Relaxed point defects in HgHfSc2S6 (I41/amd)

Each is one defect in a periodic cell, named by the atoms that it adds and removes. Nearby atoms may have rearranged, and its site needn't be the most stable one. Unless it was free, the lattice is the bulk crystal's, which may come from another functional.

Hf in place of one Sc atom (Hf17Hg16S96Sc31, charge +1), relaxed in r2SCAN:
160
Lattice="0 15.2397 0 15.2397 0 0 3.8099 3.8099 -15.944" pbc="T T T"
S 5.547 5.71 -15.902
S 9.692 5.71 -15.899
S 13.16 5.708 -15.905
S 17.32 5.708 -15.905
Hf 11.435 11.418 -15.942
Hf 19.044 11.418 -15.942
S 5.539 13.332 -15.892
S 9.7 13.332 -15.892
S 13.161 13.331 -15.902
S 17.317 13.33 -15.901
Hg 7.621 9.525 -14.361
Hg 15.238 9.524 -14.361
Hg 7.62 17.145 -14.355
Hg 15.239 17.143 -14.357
S 3.817 3.911 -13.444
S 11.426 3.914 -13.443
S 3.811 7.509 -13.442
S 11.429 7.51 -13.441
S 3.813 11.537 -13.438
S 11.429 11.538 -13.438
S 3.812 15.132 -13.439
S 11.427 15.134 -13.441
Sc 5.604 5.715 -13.288
Sc 9.636 5.715 -13.284
Sc 13.221 5.714 -13.288
Sc 17.261 5.71 -13.287
Sc 5.603 13.335 -13.28
Sc 9.637 13.335 -13.279
Sc 13.219 13.337 -13.288
Sc 17.26 13.333 -13.287
S 7.62 4.052 -13.198
S 15.24 4.051 -13.2
S 7.618 7.38 -13.194
S 15.243 7.376 -13.198
S 7.62 11.671 -13.196
S 15.239 11.671 -13.199
S 7.619 14.997 -13.197
S 15.24 14.995 -13.201
S 5.957 5.714 -10.712
S 9.272 5.714 -10.708
S 13.583 5.712 -10.711
S 16.899 5.714 -10.713
S 5.965 13.327 -10.708
S 9.275 13.333 -10.707
S 13.579 13.332 -10.713
S 16.893 13.33 -10.714
Sc 7.614 3.688 -10.631
Sc 15.241 3.688 -10.632
Sc 7.62 7.725 -10.632
Sc 15.233 7.725 -10.635
Sc 7.631 11.315 -10.635
Sc 15.226 11.317 -10.636
Sc 7.615 15.356 -10.63
Sc 15.236 15.356 -10.633
S 5.802 9.53 -10.481
S 9.417 9.516 -10.474
S 13.44 9.518 -10.475
S 17.054 9.529 -10.483
S 5.812 17.14 -10.474
S 9.415 17.141 -10.472
S 13.44 17.143 -10.472
S 17.043 17.139 -10.474
Hg 3.808 5.701 -9.562
Hg 11.428 5.704 -9.564
Hg 11.428 13.339 -9.561
Hg 3.807 13.392 -9.59
Hf 5.718 1.906 -7.973
Hf 17.143 1.906 -7.973
S 7.622 3.634 -8.015
S 15.238 3.634 -8.015
S 7.609 7.795 -8.003
S 15.252 7.794 -8.005
Hf 5.729 9.519 -8.021
Hf 9.534 9.52 -7.967
Hf 13.328 9.52 -7.968
Hf 17.134 9.518 -8.022
S 7.621 11.251 -8.016
S 15.242 11.251 -8.016
S 7.619 15.409 -8.014
S 15.241 15.409 -8.016
Hf 9.531 17.14 -7.967
Hf 13.329 17.141 -7.966
S 3.811 3.637 -7.916
S 11.431 3.637 -7.925
S 3.812 7.803 -7.916
S 11.431 7.785 -7.928
S 3.811 11.282 -7.9
S 11.431 11.255 -7.929
S 3.811 15.412 -7.916
S 11.43 15.404 -7.923
Hg 7.633 5.69 -6.38
Hg 15.235 5.692 -6.38
Hg 7.638 13.334 -6.404
Hg 15.228 13.334 -6.405
S 2.017 1.896 -5.461
S 5.611 1.895 -5.461
S 9.63 1.9 -5.463
S 13.237 1.899 -5.463
S 9.63 9.523 -5.465
S 13.238 9.522 -5.465
S 2.027 9.569 -5.444
S 5.598 9.571 -5.443
Sc 3.816 3.686 -5.302
Sc 11.435 3.684 -5.308
Sc 3.816 7.698 -5.301
Sc 11.434 7.735 -5.307
Hf 3.811 11.277 -5.316
Sc 11.435 11.308 -5.311
S 2.162 13.295 -5.253
S 5.462 13.295 -5.254
Sc 3.814 15.362 -5.309
Sc 11.433 15.355 -5.308
S 2.151 5.714 -5.229
S 5.478 5.714 -5.228
S 9.778 5.711 -5.227
S 13.09 5.712 -5.227
S 9.772 13.33 -5.227
S 13.094 13.331 -5.227
S 3.81 11.615 -2.793
S 3.81 4.039 -2.739
S 11.43 4.046 -2.74
Sc 1.792 5.705 -2.653
Sc 5.829 5.703 -2.651
Sc 9.411 5.708 -2.658
Sc 13.45 5.706 -2.656
S 3.812 7.374 -2.748
S 11.431 7.37 -2.742
S 11.431 11.665 -2.744
Sc 1.778 13.328 -2.657
Sc 5.843 13.325 -2.657
Sc 9.414 13.326 -2.66
Sc 13.447 13.325 -2.658
S 3.811 14.973 -2.748
S 11.431 14.988 -2.741
S 7.619 3.909 -2.506
S 15.243 3.909 -2.506
S 7.617 7.504 -2.502
S 15.242 7.505 -2.501
S 7.621 11.526 -2.507
S 15.24 11.526 -2.506
S 7.614 15.122 -2.512
S 15.245 15.122 -2.513
Hg 3.81 1.884 -1.589
Hg 11.43 1.897 -1.586
Hg 11.429 9.516 -1.583
Hg 3.808 9.487 -1.505
S 1.741 13.326 -0.055
S 5.879 13.326 -0.054
Hf 0.003 3.803 -0.002
Hf 7.617 3.804 -0.001
S 1.736 5.71 -0.044
S 5.884 5.71 -0.042
S 9.354 5.706 -0.042
S 13.506 5.706 -0.041
Hf 7.626 11.431 0
Hf 15.233 11.431 0.001
S 9.353 13.334 -0.045
S 13.507 13.334 -0.045
Hf 0.003 15.238 0
Hf 7.617 15.238 0.001

Sc in place of one Hf atom (Hf15Hg16S96Sc33, charge -1), relaxed in r2SCAN:
160
Lattice="0 15.2397 0 15.2397 0 0 3.8099 3.8099 -15.944" pbc="T T T"
S 9.694 5.713 -15.904
S 13.165 5.713 -15.906
S 5.559 5.761 -15.874
S 17.299 5.763 -15.873
Hf 3.81 7.593 -15.93
Hf 11.43 7.612 -15.94
S 5.542 13.324 -15.893
S 9.696 13.334 -15.899
S 13.162 13.334 -15.901
S 17.316 13.324 -15.892
Hg 7.598 9.519 -14.369
Hg 15.26 9.519 -14.37
Hg 7.563 17.147 -14.393
Hg 15.294 17.148 -14.393
S 11.43 3.92 -13.439
S 3.81 3.951 -13.394
S 3.81 7.528 -13.429
S 11.429 7.515 -13.437
S 3.81 11.54 -13.437
S 11.431 11.539 -13.44
S 3.808 15.126 -13.443
S 11.429 15.131 -13.44
Sc 5.585 5.706 -13.283
Sc 9.635 5.716 -13.289
Sc 13.224 5.718 -13.292
Sc 17.274 5.705 -13.283
Sc 5.603 13.338 -13.287
Sc 9.635 13.337 -13.284
Sc 13.224 13.339 -13.288
Sc 17.255 13.336 -13.286
S 7.624 4.046 -13.196
S 15.234 4.047 -13.197
S 7.626 7.382 -13.19
S 15.233 7.383 -13.19
S 7.624 11.668 -13.198
S 15.233 11.667 -13.197
S 7.624 15.003 -13.194
S 15.235 15.004 -13.193
S 5.972 5.716 -10.698
S 9.277 5.711 -10.714
S 13.576 5.71 -10.716
S 16.882 5.717 -10.699
S 5.962 13.333 -10.708
S 9.277 13.337 -10.712
S 13.576 13.335 -10.714
S 16.891 13.335 -10.708
Sc 7.618 3.69 -10.634
Sc 15.235 3.69 -10.635
Sc 7.62 7.735 -10.634
Sc 15.23 7.736 -10.633
Sc 7.62 11.313 -10.633
Sc 15.233 11.313 -10.631
Sc 7.616 15.358 -10.633
Sc 15.233 15.357 -10.632
S 5.821 9.524 -10.477
S 9.421 9.526 -10.475
S 13.431 9.527 -10.475
S 17.033 9.523 -10.477
S 5.816 17.144 -10.476
S 9.42 17.142 -10.474
S 13.432 17.143 -10.474
S 17.037 17.142 -10.476
Hg 3.807 5.709 -9.588
Hg 11.427 5.712 -9.562
Hg 3.806 13.336 -9.566
Hg 11.427 13.336 -9.558
Hf 5.712 1.904 -7.972
S 7.62 3.635 -8.016
S 15.239 3.636 -8.016
S 7.62 7.79 -8.016
S 15.237 7.791 -8.013
Hf 1.905 9.523 -7.972
Hf 5.711 9.521 -7.971
Hf 9.524 9.523 -7.972
Hf 13.338 9.526 -7.972
S 7.618 11.256 -8.016
S 15.241 11.259 -8.013
S 7.618 15.411 -8.016
S 15.24 15.41 -8.014
Hf 1.905 17.143 -7.972
Hf 9.524 17.143 -7.972
Hf 13.337 17.142 -7.972
S 3.81 3.636 -7.93
S 11.43 3.635 -7.927
S 3.809 7.788 -7.931
S 11.431 7.79 -7.927
S 3.811 11.255 -7.93
S 11.428 11.256 -7.928
S 3.81 15.41 -7.928
S 11.429 15.411 -7.927
Hg 7.622 5.711 -6.386
Hg 15.243 5.711 -6.377
Hg 7.622 13.334 -6.381
Hg 15.242 13.338 -6.356
S 2.012 1.904 -5.468
S 5.617 1.903 -5.47
S 9.628 1.904 -5.469
S 13.232 1.902 -5.468
S 2.017 9.523 -5.467
S 5.618 9.519 -5.469
S 9.628 9.52 -5.468
S 13.227 9.522 -5.466
Sc 3.816 3.688 -5.313
Sc 11.433 3.688 -5.311
Sc 3.816 7.733 -5.313
Sc 11.429 7.733 -5.31
Sc 3.819 11.311 -5.311
Sc 11.429 11.311 -5.31
Sc 3.814 15.357 -5.308
Sc 11.431 15.356 -5.309
S 2.158 5.711 -5.235
S 5.473 5.711 -5.23
S 9.772 5.709 -5.231
S 13.087 5.712 -5.235
S 2.167 13.329 -5.245
S 5.473 13.336 -5.228
S 9.772 13.335 -5.229
S 13.077 13.33 -5.245
S 3.814 4.041 -2.75
S 3.817 11.663 -2.755
S 11.422 11.663 -2.753
S 11.425 4.042 -2.749
Sc 1.794 5.709 -2.658
Sc 5.825 5.707 -2.656
Sc 9.414 5.709 -2.659
Sc 13.446 5.707 -2.656
S 3.815 7.379 -2.747
S 11.426 7.378 -2.745
Sc 1.774 13.339 -2.662
Sc 5.825 13.328 -2.652
Sc 9.414 13.33 -2.655
Sc 13.464 13.338 -2.66
S 3.814 14.998 -2.746
S 11.426 14.999 -2.747
S 15.238 15.093 -2.552
S 7.62 3.914 -2.504
S 15.24 3.919 -2.503
S 7.619 7.507 -2.504
S 15.238 7.505 -2.506
S 7.62 11.531 -2.507
S 15.239 11.517 -2.517
S 7.619 15.127 -2.505
Hg 3.754 1.898 -1.55
Hg 11.485 1.898 -1.551
Hg 3.788 9.526 -1.574
Hg 11.45 9.526 -1.574
S 1.733 5.721 -0.052
S 13.506 5.72 -0.051
S 1.749 13.285 -0.07
S 13.488 13.284 -0.07
S 5.887 5.711 -0.043
S 9.352 5.712 -0.045
Hf -0.001 7.616 0.001
Hf 7.619 7.618 0
Hf 7.619 11.435 -0.004
Hf 15.239 11.452 -0.016
S 5.884 13.334 -0.038
S 9.354 13.334 -0.039
Hf 7.619 15.238 0
Sc 15.237 15.238 -0.002
